Relaxed structures: amorphous C95H5 at 3.084 g/cm³

A learned potential made each cell by melting and quenching, and DFT then relaxed it at 0 K.

A cell of the glass, at a fixed density (C100H6), relaxed in r2SCAN+rVV10:
106
Lattice="8.6623 0 0 0 8.6623 0 0 0 8.6623" pbc="T T T"
C 0.396 4.234 0.116
C 3.068 8.308 0.112
C 6.247 4.964 0.228
C 3.239 3.041 0.428
C 1.746 0.003 0.451
C 1.36 6.253 0.555
C 5.478 8.346 0.601
C 6.026 2.133 0.667
C 0.966 2.965 0.651
C 4.667 3.132 0.803
C 8.579 6.501 0.787
C 3.707 5.896 0.89
H 5.808 7.364 0.933
C 4.084 8.561 0.998
C 7.78 0.284 1.093
C 6.326 0.685 1.329
C 2.257 2.904 1.294
C 8.384 5.051 1.299
C 7.05 2.977 1.423
C 6.986 4.477 1.35
C 2.389 6.064 1.402
C 8.025 7.517 1.635
C 1.434 0.51 1.682
C 8.523 2.562 1.71
C 0.072 1.068 1.975
H 5.588 6.007 2.025
C 4.528 6.08 1.997
C 4.783 3.469 2.205
C 3.84 0.42 2.304
C 6.197 3.762 2.484
C 2.519 0.859 2.648
C 2.501 2.469 2.648
C 0.268 4.922 2.805
C 7.477 7.015 2.785
C 6.135 0.406 2.867
C 2.431 6.144 2.855
C 3.766 3.149 3.031
C 0.186 3.354 3.064
C 3.814 6.371 3.181
C 4.786 0.709 3.279
C 6.371 7.639 3.331
C 8.501 0.889 3.422
C 8.006 5.873 3.518
C 1.46 5.51 3.568
C 1.416 2.758 3.718
C 7.235 0.733 3.851
C 6.56 3.686 3.871
C 2.229 0.569 4.101
C 7.797 3.188 4.072
C 0.966 1.305 4.307
C 3.562 3.636 4.343
H 2.179 8.153 4.267
C 4.447 6.542 4.438
C 5.744 7.014 4.442
C 4.589 0.951 4.683
C 2.106 3.598 4.785
H 0.477 7.681 4.769
C 5.797 4.12 4.942
C 4.504 4.517 4.928
C 7.848 5.907 4.864
C 3.195 1.149 5.144
C 1.532 5.018 5.102
C 6.956 0.703 5.314
C 3.179 2.685 5.419
C 8.071 2.936 5.416
C 6.753 6.688 5.517
C 5.589 1.007 5.616
C 3.999 5.705 5.641
C 0.243 8.128 5.726
C 0.586 0.968 5.759
C 0.083 5.246 5.846
C 7.945 1.651 6.03
H 4.854 7.867 5.992
C 7.427 8.025 6.024
C 2.58 5.684 6.082
C 6.355 4.293 6.311
C 7.94 3.999 6.358
C 2.95 0.722 6.63
C 2.34 7.09 6.569
C 6.15 5.762 6.676
C 3.853 2.863 6.784
C 0.995 7.486 6.845
C 4.714 6.094 6.921
C 1.493 1.175 7
C 4.684 7.562 7.007
C 5.395 1.051 7.112
C 0.34 6.131 7.125
C 5.445 3.433 7.236
C 3.994 1.5 7.304
C 3.278 7.985 7.26
C 7.681 1.913 7.528
C 2.609 4.886 7.5
C 7.24 8.063 7.533
C 8.533 3.302 7.593
C 1.325 2.593 7.699
C 2.732 3.379 7.691
C 6.194 2.147 7.782
C 5.72 8.348 7.775
C 0.884 0.074 7.907
C 6.75 5.798 7.998
C 1.278 5.33 8.086
C 7.885 6.633 8.058
C 8.09 0.476 8.23
C 3.994 5.351 8.152
H 3.786 1.498 8.352
C 5.065 4.232 8.467

A cell of the glass, at a fixed density (C98H4), relaxed in r2SCAN+rVV10:
102
Lattice="8.5995 0 0 0 8.5995 0 0 0 8.5995" pbc="T T T"
C 5.062 5.646 0.044
C 4.636 2.167 0.381
C 2.758 5.231 0.391
C 1.582 6.062 0.438
C 6.639 0.536 0.532
C 4.673 7.06 0.529
C 3.569 1.105 0.82
C 7.322 4.475 0.793
C 7.549 7.017 0.779
C 0.141 2.413 0.943
C 5.875 1.521 0.987
C 5.669 4.632 1.039
C 1.369 0.189 1.176
C 4.541 3.447 1.221
C 3.201 4.227 1.302
C 7.055 8.088 1.41
C 7.813 3.283 1.537
C 0.78 5.686 1.492
C 7.888 5.799 1.523
C 2.344 1.119 1.732
H 1.154 7.874 1.697
C 0.815 1.444 1.812
C 4.466 7.533 1.851
C 4.253 0.361 2.029
C 5.484 1.366 2.33
C 2.45 4.097 2.478
C 1.346 4.941 2.514
C 5.856 4.965 2.49
C 4.867 2.709 2.607
C 7.183 5.678 2.846
C 3.129 0.794 2.944
C 7.464 3.195 2.94
C 3.997 6.632 2.872
C 6.845 8.103 2.856
C 0.4 1.207 3.168
C 6.007 3.588 3.163
C 4.736 5.484 3.232
C 6.416 0.844 3.389
H 0.554 7.677 3.352
C 3.702 2.195 3.465
C 2.639 3.189 3.561
C 2.917 6.877 3.649
C 7.058 6.97 3.577
C 7.798 1.876 3.69
C 7.925 4.641 3.71
C 0.673 5.018 3.706
C 2.526 8.323 3.885
C 0.915 8.558 3.899
C 4.718 4.843 4.406
C 1.843 2.936 4.638
C 5.841 3.936 4.608
C 5.543 0.817 4.659
C 4.359 1.817 4.737
C 1.37 5.253 4.944
C 2.729 6.018 4.933
C 7.357 4.476 5.097
C 6.996 6.972 5.083
C 4.863 8.155 5.069
C 3.327 8.301 5.236
C 0.229 8.586 5.22
C 7.906 2.071 5.281
C 5.268 2.829 5.392
C 1.961 1.787 5.51
C 3.893 5.204 5.479
C 5.556 7.099 5.454
C 3.293 1.09 5.635
C 1.219 3.875 5.566
C 6.345 1.739 5.675
C 7.69 8.083 5.682
C 8.279 3.446 5.805
C 7.699 5.777 5.828
C 0.57 6.035 5.838
C 0.578 1.2 5.906
C 2.705 7.065 6.058
C 4.91 6.143 6.292
C 1.333 6.847 6.594
C 4.657 3.346 6.718
C 3.509 4.307 6.695
C 2.101 3.698 6.839
C 2.18 2.209 6.969
C 3.433 1.34 7.102
C 6.103 1.653 7.12
C 3.742 6.691 7.092
C 7.442 8.181 7.121
C 5.812 3.994 7.248
C 5.867 5.486 7.341
C 7.362 5.776 7.294
C 8.043 3.313 7.357
C 0.988 1.336 7.452
C 4.642 2.071 7.49
C 6.659 2.998 7.472
C 6.755 0.519 7.746
H 1.653 4.148 7.703
C 3.661 5.365 7.878
C 7.999 4.625 8.04
C 7.962 7.066 7.965
C 1 7.179 7.97
C 4.004 7.689 8.112
C 3.171 0.294 8.178
C 0.201 2.308 8.185
H 0.41 4.91 8.233
C 1.546 0.06 8.297

A cell of the glass, at a fixed density (C99H6), relaxed in r2SCAN+rVV10:
105
Lattice="8.6334 0 0 0 8.6334 0 0 0 8.6334" pbc="T T T"
C 1.752 0.931 0.037
C 0.133 1.058 0.123
C 2.55 8.155 0.051
C 2.773 3.763 0.198
C 6.274 5.081 0.17
C 7.692 8.525 0.162
C 5.985 1.628 0.331
C 8.433 3.898 0.311
C 4.528 2.2 0.569
C 7.097 3.871 0.581
C 5.288 7.632 0.619
H 8.184 7.645 0.558
C 3.932 4.76 0.712
C 6.32 0.153 0.897
C 3.881 8.259 1.008
C 4.65 3.568 1.19
C 6.902 2.51 1.257
C 6.033 6.286 1.333
C 2.294 1.457 1.35
C 8.365 1.933 1.359
C 2.071 3.003 1.379
C 0.543 3.238 1.371
C 3.772 1.142 1.465
H 7.039 6.585 1.584
C 1.845 7.712 1.779
C 3.752 5.794 1.957
C 3.279 7.35 2.066
C 1.555 0.485 2.304
C 0.897 6.748 2.296
C 1.357 5.429 2.406
C 0.152 1.069 2.524
C 5.046 3.531 2.499
C 6.314 0.055 2.577
C 6.269 2.655 2.612
C 0.483 4.256 2.623
C 5.25 6.015 2.555
C 2.603 3.494 2.757
C 2.741 5.056 2.816
C 4.147 1.408 2.893
C 8.418 7.187 3.07
C 7.827 0.008 3.165
C 5.655 1.301 3.164
C 3.899 2.838 3.227
C 7.906 4.78 3.198
C 5.452 4.711 3.341
C 5.37 7.484 3.309
C 1.32 3.305 3.538
C 6.833 3.868 3.524
C 3.831 7.743 3.46
C 0.724 1.913 3.669
C 1.897 0.645 3.805
C 7.818 6.082 3.765
C 3.436 0.545 3.931
C 3.136 5.344 4.276
C 4.496 4.661 4.525
C 4.306 3.189 4.638
C 3.423 6.829 4.605
C 7.799 0.549 4.717
C 5.535 1.233 4.684
C 8.321 2.05 4.779
C 7.082 3.136 4.798
C 6.906 6.279 4.841
C 5.894 7.405 4.779
C 1.415 8.276 4.813
C 1.387 3.77 4.921
C 6.437 0.244 5.243
C 5.737 2.585 5.154
C 4.155 0.983 5.313
C 2.234 4.715 5.305
C 2.231 7.312 5.303
C 0.181 8.47 5.456
C 4.626 6.81 5.569
C 3.538 2.444 5.724
C 6.519 5.296 5.736
C 0.719 2.758 5.819
C 5 5.345 5.767
C 7.224 3.998 6.043
C 2.086 2.159 6.339
C 5.719 2.861 6.649
C 8.504 3.698 6.641
C 2.003 6.632 6.616
C 8.464 7.872 6.6
C 4.644 0.276 6.672
C 6.212 0.457 6.717
C 2.604 5.142 6.692
C 4.267 3.19 6.907
C 4.188 4.775 6.893
C 4.248 7.507 6.894
C 0.576 6.756 7.029
C 6.376 1.792 7.43
H 7.411 2.101 7.391
C 2.848 7.474 7.443
C 7.195 8.131 7.35
H 4.223 0.84 7.48
C 6.482 6.897 7.517
C 2.379 1.798 7.62
C 8.533 5.801 7.694
H 8.624 1.611 7.844
C 0.448 4.469 7.787
C 7.169 5.853 7.941
C 5.105 6.885 7.941
C 1.923 4.647 7.961
C 3.562 2.635 8.102
C 4.796 5.329 8.195
H 1.924 5.541 8.601

A cell of the glass, at a fixed density (C99H6), relaxed in r2SCAN+rVV10:
105
Lattice="8.6334 0 0 0 8.6334 0 0 0 8.6334" pbc="T T T"
C 4.431 2.106 0.046
C 2.494 5.563 0.009
C 3.849 4.767 0.075
C 3.553 0.852 0.435
C 2.161 1.4 0.409
C 1.126 3.579 0.524
C 2.809 7.055 0.569
C 1.373 7.639 0.723
C 2.395 2.856 0.774
C 8.055 5.205 0.775
C 1.173 4.993 0.852
C 7.286 7.62 0.947
C 8.558 1.307 0.963
C 5.904 3.825 1.025
C 5.669 7.433 1.077
C 1.279 0.529 1.225
C 6.193 1.014 1.204
C 5.335 2.375 1.261
C 8.604 2.862 1.274
C 7.449 3.934 1.411
C 4.604 4.823 1.395
C 7.547 0.446 1.637
C 7.882 6.488 1.667
C 4.96 6.267 1.847
C 5.338 0.016 1.926
C 3.967 0.629 1.885
C 0.663 6.872 1.922
C 3.404 6.88 2.013
C 2.993 3.004 2.22
C 1.296 5.503 2.193
C 4.254 2.079 2.343
C 8.244 3.512 2.587
C 3.571 4.416 2.556
C 1.678 0.226 2.704
H 6.129 4.715 2.676
C 2.672 5.737 2.713
C 3.114 8.329 2.68
C 5.869 5.696 3.005
C 7.226 6.355 3.107
C 0.686 7.793 3.118
C 8.024 0.04 3.171
C 0.501 4.6 3.177
C 1.961 2.633 3.309
C 5.708 8.464 3.352
C 1.342 1.456 3.48
C 4.671 1.992 3.734
C 7.708 2.647 3.707
H 3.452 8.309 3.709
C 6.935 7.74 3.764
C 8.498 1.367 4.006
C 3.933 4.302 4.047
C 8.364 5.608 3.985
C 1.446 3.787 4.08
C 5.38 0.871 4.184
C 2.308 6.03 4.217
C 5.166 5.32 4.3
C 0.846 6.667 4.302
C 6.812 3.335 4.407
C 4.209 2.957 4.569
C 2.553 4.636 4.745
H 0.768 3.458 4.854
C 6.41 4.504 4.907
C 4.621 6.549 4.996
C 3.242 6.691 5.14
C 7.675 5.208 5.3
C 6.813 7.533 5.334
C 8.401 0.761 5.352
C 5.853 0.983 5.507
C 0.477 7.038 5.739
C 0.797 8.531 5.814
H 1.295 2.44 5.882
C 4.1 2.621 5.924
C 5.492 7.138 5.894
C 7.113 0.328 5.962
C 7.705 6.528 5.973
C 2.726 4.545 6.243
C 5.045 1.717 6.326
C 2.683 7.148 6.301
H 3.551 0.407 6.411
H 4.609 4.933 6.682
C 3.091 3.209 6.841
C 1.385 6.564 6.835
C 1.669 2.645 6.877
C 3.009 8.336 7.032
C 1.531 0.128 7.116
C 8.268 4.071 7.202
C 1.872 5.19 7.245
C 7.699 2.745 7.444
C 7.195 6.469 7.399
C 5.612 6.726 7.357
C 7.387 0.318 7.529
C 6.381 2.918 7.605
C 1.021 3.889 7.552
C 1.324 1.438 7.698
C 5.445 1.786 7.707
C 4.961 5.242 7.67
C 8.379 1.46 7.975
C 7.444 5.089 8.006
C 0.824 7.569 7.955
C 6.092 4.296 8.11
C 7.871 7.627 8.107
C 6.075 0.567 8.272
C 5.194 7.831 8.336
C 3.496 3.28 8.377
C 3.678 8.129 8.369

A cell of the glass, at a fixed density (C100H6), relaxed in r2SCAN+rVV10:
106
Lattice="8.6623 0 0 0 8.6623 0 0 0 8.6623" pbc="T T T"
C 1.964 3.326 0.099
C 6.889 6.688 0.095
H 2.922 0.544 0.171
C 5.735 1.584 0.398
C 6.816 0.432 0.641
C 1.503 7.68 0.606
C 1.128 2.4 0.707
C 6.132 3.025 0.745
C 2.877 5.53 0.725
C 4.085 7.508 0.834
C 2.775 8.359 0.823
C 8.201 0.858 1.015
C 4.999 3.91 1.106
C 2.586 4.137 1.104
C 5.263 5.337 1.233
C 0.296 5.876 1.243
C 1.707 6.335 1.238
C 4.686 1.187 1.315
C 3.815 3.395 1.33
C 0.426 8.294 1.53
C 4.022 6.154 1.556
C 6.916 6.944 1.611
C 3.749 2.047 1.675
C 4.846 8.459 1.812
C 6.336 8.318 1.907
C 8.313 7.077 1.987
C 6.816 2.936 2.133
C 0.206 4.682 2.099
C 1.392 2.482 2.229
C 6.411 5.597 2.157
C 2.63 0.157 2.268
C 7.768 1.714 2.265
C 1.577 3.973 2.259
C 7.411 4.355 2.375
C 2.688 1.615 2.55
C 2.136 6.297 2.788
C 1.313 8.547 2.827
H 3.307 4.579 2.908
C 3.617 6.611 2.934
C 7.025 0.569 3.031
C 3.849 8.154 2.956
C 0.22 2.144 3.135
H 6 5.795 3.13
C 5.756 2.49 3.195
C 2.312 4.842 3.231
C 8.37 4.723 3.502
C 8.474 7.176 3.512
C 1.322 7.258 3.61
C 5.968 1.277 3.73
C 0.63 0.873 3.815
C 4.786 3.25 3.901
C 8.02 8.658 4.037
C 2.992 1.483 4.099
C 0.025 3.392 4.223
C 8.022 6.022 4.247
C 3.877 0.183 4.326
C 3.662 2.735 4.417
C 5.164 4.542 4.393
C 4.097 5.605 4.401
C 5.269 0.58 4.729
C 2.731 4.956 4.735
C 1.609 1.475 4.845
C 7.384 3.51 5.034
C 6.383 4.631 4.979
C 1.912 7.229 5.073
C 1.323 2.958 5.184
C 2.812 3.576 5.248
C 6.845 5.987 5.244
C 4.481 6.724 5.179
C 3.362 7.719 5.299
C 5.786 7.007 5.355
C 1.802 5.788 5.505
C 7.545 0.083 5.584
C 8.232 6.3 5.74
C 6.084 8.425 5.687
C 7.066 2.507 5.794
C 8.501 7.71 6.024
C 1.14 8.079 6.022
C 0.666 5.411 6.2
C 1.563 0.835 6.252
C 7.786 1.408 6.347
C 0.93 2.999 6.646
C 3.394 3.44 6.743
C 3.44 8.288 6.665
C 3.019 0.949 6.754
C 0.234 4.268 6.949
C 3.941 1.958 6.98
C 0.434 1.644 7.062
C 6.51 2.381 7.064
C 5.735 0.017 7.23
C 4.211 4.559 7.322
H 2.6 6.07 7.29
C 4.564 7.886 7.335
C 2.126 3.333 7.446
C 5.382 1.513 7.524
C 5.529 4.666 7.635
H 7.827 8.262 7.672
C 7.92 4.504 7.92
C 3.407 5.729 7.929
C 6.647 3.632 7.978
C 6.858 8.158 8.14
C 4.481 6.758 8.157
H 1.198 7.538 8.23
C 5.655 5.9 8.49
C 8.062 5.76 8.603
C 0.344 1.585 8.654
